Relaxed structures from a DFT study of CN adsorbed on Ru(0001) precovered with 3.9 N per nm²

They can include metastable forms and reference structures, such as a clean host or a free molecule. Learned potentials proposed many of the starting structures, and made any amorphous part.

A slab (CN5Ru64), relaxed in rev-vdW-DF2 with the first 32 atoms held:
70
Lattice="10.8425 0 0 -5.4212 9.3898 0 0 0 22.5" pbc="T T F"
Ru 0 1.565 6
Ru 2.711 1.565 6
Ru 5.421 1.565 6
Ru 8.132 1.565 6
Ru -1.355 3.912 6
Ru 1.355 3.912 6
Ru 4.066 3.912 6
Ru 6.777 3.912 6
Ru -2.711 6.26 6
Ru 0 6.26 6
Ru 2.711 6.26 6
Ru 5.421 6.26 6
Ru -4.066 8.607 6
Ru -1.355 8.607 6
Ru 1.355 8.607 6
Ru 4.066 8.607 6
Ru 1.355 0.783 8.138
Ru 4.066 0.783 8.138
Ru 6.777 0.783 8.138
Ru 9.487 0.783 8.138
Ru 0 3.13 8.138
Ru 2.711 3.13 8.138
Ru 5.421 3.13 8.138
Ru 8.132 3.13 8.138
Ru -1.355 5.477 8.138
Ru 1.355 5.477 8.138
Ru 4.066 5.477 8.138
Ru 6.777 5.477 8.138
Ru -2.711 7.825 8.138
Ru 0 7.825 8.138
Ru 2.711 7.825 8.138
Ru 5.421 7.825 8.138
Ru 0.005 1.563 10.24
Ru 6.791 3.933 10.247
Ru -2.703 6.264 10.238
Ru 2.697 1.551 10.265
Ru 5.435 1.56 10.277
Ru 8.133 1.555 10.284
Ru -1.347 3.914 10.305
Ru 1.34 3.913 10.3
Ru 4.085 3.923 10.275
Ru 5.431 6.239 10.296
Ru 0.009 6.261 10.315
Ru 2.721 6.259 10.257
Ru -4.056 8.601 10.297
Ru -1.37 8.598 10.286
Ru 1.365 8.61 10.256
Ru 4.04 8.607 10.308
Ru 3.972 0.789 12.347
Ru 2.721 3.084 12.321
Ru 8.082 3.1 12.315
Ru 5.401 7.816 12.319
Ru 1.39 0.727 12.389
Ru 9.44 0.769 12.39
Ru 6.798 0.855 12.401
Ru 5.454 3.148 12.385
Ru -0.016 3.188 12.397
Ru -1.301 5.446 12.413
Ru 1.304 5.417 12.406
Ru 4.128 5.444 12.398
Ru 6.715 5.432 12.395
Ru -0.053 7.835 12.394
Ru -2.717 7.875 12.401
Ru 2.729 7.838 12.469
N -0.013 1.552 13.421
N -2.72 6.249 13.429
N 2.74 6.144 13.465
N 1.275 8.68 13.464
C 4.321 2.494 13.862
N 3.314 1.977 14.326

A slab (CN5Ru64), relaxed in rev-vdW-DF2 with the first 32 atoms held:
70
Lattice="10.8425 0 0 -5.4212 9.3898 0 0 0 22.5" pbc="T T F"
Ru 0 1.565 6
Ru 2.711 1.565 6
Ru 5.421 1.565 6
Ru 8.132 1.565 6
Ru -1.355 3.912 6
Ru 1.355 3.912 6
Ru 4.066 3.912 6
Ru 6.777 3.912 6
Ru -2.711 6.26 6
Ru 0 6.26 6
Ru 2.711 6.26 6
Ru 5.421 6.26 6
Ru -4.066 8.607 6
Ru -1.355 8.607 6
Ru 1.355 8.607 6
Ru 4.066 8.607 6
Ru 1.355 0.783 8.138
Ru 4.066 0.783 8.138
Ru 6.777 0.783 8.138
Ru 9.487 0.783 8.138
Ru 0 3.13 8.138
Ru 2.711 3.13 8.138
Ru 5.421 3.13 8.138
Ru 8.132 3.13 8.138
Ru -1.355 5.477 8.138
Ru 1.355 5.477 8.138
Ru 4.066 5.477 8.138
Ru 6.777 5.477 8.138
Ru -2.711 7.825 8.138
Ru 0 7.825 8.138
Ru 2.711 7.825 8.138
Ru 5.421 7.825 8.138
Ru 2.708 1.575 10.236
Ru -1.36 3.91 10.234
Ru 5.411 6.258 10.236
Ru 1.355 8.613 10.234
Ru 0.009 1.573 10.28
Ru 5.429 1.551 10.294
Ru 8.127 1.567 10.297
Ru 1.358 3.899 10.282
Ru 4.063 3.914 10.298
Ru 6.793 3.913 10.294
Ru -2.705 6.249 10.287
Ru -0.005 6.262 10.308
Ru 2.724 6.264 10.282
Ru -4.063 8.606 10.289
Ru -1.344 8.608 10.287
Ru 4.063 8.595 10.28
Ru 9.552 0.745 12.327
Ru 1.397 5.453 12.32
Ru -2.644 7.786 12.329
Ru 4.089 0.744 12.383
Ru 1.285 0.753 12.389
Ru 6.779 0.836 12.408
Ru 0.037 3.107 12.39
Ru 5.506 3.08 12.383
Ru 8.086 3.101 12.408
Ru -1.362 5.545 12.399
Ru 6.821 5.477 12.383
Ru -0.062 7.797 12.399
Ru 2.749 7.804 12.39
Ru 5.412 7.901 12.389
Ru 2.681 3.162 12.457
Ru 4.023 5.487 12.458
N 2.696 1.456 13.447
N -1.342 3.911 13.426
N 5.509 6.327 13.448
N 1.363 8.596 13.426
C 4.067 3.913 13.866
N 4.949 3.401 14.531

A slab (CN5Ru64), relaxed in rev-vdW-DF2 with the first 32 atoms held:
70
Lattice="10.8425 0 0 -5.4212 9.3898 0 0 0 22.5" pbc="T T F"
Ru 0 1.565 6
Ru 2.711 1.565 6
Ru 5.421 1.565 6
Ru 8.132 1.565 6
Ru -1.355 3.912 6
Ru 1.355 3.912 6
Ru 4.066 3.912 6
Ru 6.777 3.912 6
Ru -2.711 6.26 6
Ru 0 6.26 6
Ru 2.711 6.26 6
Ru 5.421 6.26 6
Ru -4.066 8.607 6
Ru -1.355 8.607 6
Ru 1.355 8.607 6
Ru 4.066 8.607 6
Ru 1.355 0.783 8.138
Ru 4.066 0.783 8.138
Ru 6.777 0.783 8.138
Ru 9.487 0.783 8.138
Ru 0 3.13 8.138
Ru 2.711 3.13 8.138
Ru 5.421 3.13 8.138
Ru 8.132 3.13 8.138
Ru -1.355 5.477 8.138
Ru 1.355 5.477 8.138
Ru 4.066 5.477 8.138
Ru 6.777 5.477 8.138
Ru -2.711 7.825 8.138
Ru 0 7.825 8.138
Ru 2.711 7.825 8.138
Ru 5.421 7.825 8.138
Ru 8.128 1.568 10.245
Ru 4.069 3.907 10.229
Ru -0.005 6.261 10.245
Ru -4.06 8.607 10.229
Ru 0.003 1.544 10.291
Ru 2.689 1.578 10.276
Ru 5.44 1.578 10.295
Ru -1.358 3.914 10.294
Ru 1.375 3.92 10.291
Ru 6.776 3.899 10.286
Ru 2.714 6.25 10.284
Ru -2.699 6.267 10.286
Ru 5.423 6.259 10.295
Ru -1.357 8.584 10.295
Ru 1.357 8.607 10.298
Ru 4.076 8.609 10.284
Ru 4.081 0.774 12.332
Ru 0.068 3.09 12.325
Ru 6.846 5.437 12.328
Ru 2.794 7.777 12.329
Ru 1.349 0.848 12.4
Ru 6.757 0.759 12.44
Ru 9.527 0.759 12.388
Ru 2.651 3.103 12.4
Ru 5.456 3.136 12.4
Ru 8.126 3.204 12.395
Ru -1.423 5.446 12.395
Ru 1.395 5.455 12.388
Ru 4.057 5.545 12.399
Ru -2.699 7.792 12.401
Ru 5.358 7.799 12.399
Ru 0.01 7.853 12.44
N 8.222 1.616 13.441
N 4.065 3.925 13.429
N 0.001 6.156 13.441
N -4.077 8.601 13.429
C 5.095 0.188 13.924
N 0.655 9.011 14.386

A slab (CN5Ru64), relaxed in rev-vdW-DF2 with the first 32 atoms held:
70
Lattice="10.8425 0 0 -5.4212 9.3898 0 0 0 22.5" pbc="T T F"
Ru 0 1.565 6
Ru 2.711 1.565 6
Ru 5.421 1.565 6
Ru 8.132 1.565 6
Ru -1.355 3.912 6
Ru 1.355 3.912 6
Ru 4.066 3.912 6
Ru 6.777 3.912 6
Ru -2.711 6.26 6
Ru 0 6.26 6
Ru 2.711 6.26 6
Ru 5.421 6.26 6
Ru -4.066 8.607 6
Ru -1.355 8.607 6
Ru 1.355 8.607 6
Ru 4.066 8.607 6
Ru 1.355 0.783 8.138
Ru 4.066 0.783 8.138
Ru 6.777 0.783 8.138
Ru 9.487 0.783 8.138
Ru 0 3.13 8.138
Ru 2.711 3.13 8.138
Ru 5.421 3.13 8.138
Ru 8.132 3.13 8.138
Ru -1.355 5.477 8.138
Ru 1.355 5.477 8.138
Ru 4.066 5.477 8.138
Ru 6.777 5.477 8.138
Ru -2.711 7.825 8.138
Ru 0 7.825 8.138
Ru 2.711 7.825 8.138
Ru 5.421 7.825 8.138
Ru 8.136 1.548 10.249
Ru 5.432 6.249 10.238
Ru 0.007 6.259 10.238
Ru 5.426 1.549 10.263
Ru -0.004 1.553 10.274
Ru 2.722 1.565 10.268
Ru -1.352 3.92 10.297
Ru 1.356 3.931 10.272
Ru 4.065 3.927 10.285
Ru 6.784 3.911 10.307
Ru -2.712 6.25 10.313
Ru 2.718 6.243 10.298
Ru -4.084 8.604 10.269
Ru -1.332 8.616 10.297
Ru 1.34 8.622 10.306
Ru 4.085 8.605 10.292
Ru 0.022 3.116 12.305
Ru 2.706 7.836 12.321
Ru -2.712 7.851 12.309
Ru 1.328 0.742 12.358
Ru 9.577 0.741 12.389
Ru 2.678 3.193 12.384
Ru 5.403 3.16 12.387
Ru 8.17 3.198 12.396
Ru -1.406 5.448 12.393
Ru 1.429 5.445 12.393
Ru 4.012 5.443 12.406
Ru 6.837 5.435 12.419
Ru 0.004 7.849 12.399
Ru 5.422 7.881 12.395
Ru 4.019 0.728 12.456
Ru 6.787 0.748 12.467
N 0.019 6.247 13.427
N 5.417 6.266 13.427
N 5.414 1.629 13.48
N 8.279 1.59 13.455
C 2.536 1.86 13.843
N 2.567 0.712 14.298

A slab (N4Ru64), relaxed in rev-vdW-DF2 with the first 32 atoms held:
68
Lattice="10.8425 0 0 -5.4212 9.3898 0 0 0 22.5" pbc="T T F"
Ru 0 1.565 6
Ru 2.711 1.565 6
Ru 5.421 1.565 6
Ru 8.132 1.565 6
Ru -1.355 3.912 6
Ru 1.355 3.912 6
Ru 4.066 3.912 6
Ru 6.777 3.912 6
Ru -2.711 6.26 6
Ru 0 6.26 6
Ru 2.711 6.26 6
Ru 5.421 6.26 6
Ru -4.066 8.607 6
Ru -1.355 8.607 6
Ru 1.355 8.607 6
Ru 4.066 8.607 6
Ru 1.355 0.783 8.138
Ru 4.066 0.783 8.138
Ru 6.777 0.783 8.138
Ru 9.487 0.783 8.138
Ru 0 3.13 8.138
Ru 2.711 3.13 8.138
Ru 5.421 3.13 8.138
Ru 8.132 3.13 8.138
Ru -1.355 5.477 8.138
Ru 1.355 5.477 8.138
Ru 4.066 5.477 8.138
Ru 6.777 5.477 8.138
Ru -2.711 7.825 8.138
Ru 0 7.825 8.138
Ru 2.711 7.825 8.138
Ru 5.421 7.825 8.138
Ru 8.131 1.565 10.229
Ru 4.065 3.913 10.229
Ru -0.001 6.26 10.229
Ru -4.067 8.608 10.23
Ru 0.005 1.55 10.293
Ru 2.707 1.567 10.302
Ru 5.436 1.568 10.293
Ru -1.358 3.914 10.302
Ru 1.371 3.915 10.293
Ru 6.782 3.898 10.293
Ru 2.716 6.245 10.293
Ru -2.695 6.263 10.293
Ru 5.418 6.261 10.302
Ru -1.35 8.593 10.293
Ru 1.352 8.609 10.302
Ru 4.081 8.61 10.293
Ru 4.131 0.745 12.331
Ru 0.066 3.092 12.331
Ru 6.843 5.439 12.331
Ru 2.776 7.787 12.331
Ru 6.711 0.758 12.405
Ru 9.515 0.766 12.392
Ru 1.344 0.851 12.405
Ru 2.646 3.105 12.405
Ru 5.449 3.114 12.392
Ru 8.121 3.198 12.405
Ru -1.42 5.453 12.405
Ru 1.383 5.462 12.392
Ru 4.055 5.546 12.405
Ru -2.683 7.809 12.392
Ru 5.357 7.8 12.405
Ru -0.011 7.894 12.405
N 8.128 1.566 13.431
N 4.063 3.914 13.43
N -0.003 6.262 13.431
N -4.069 8.609 13.43
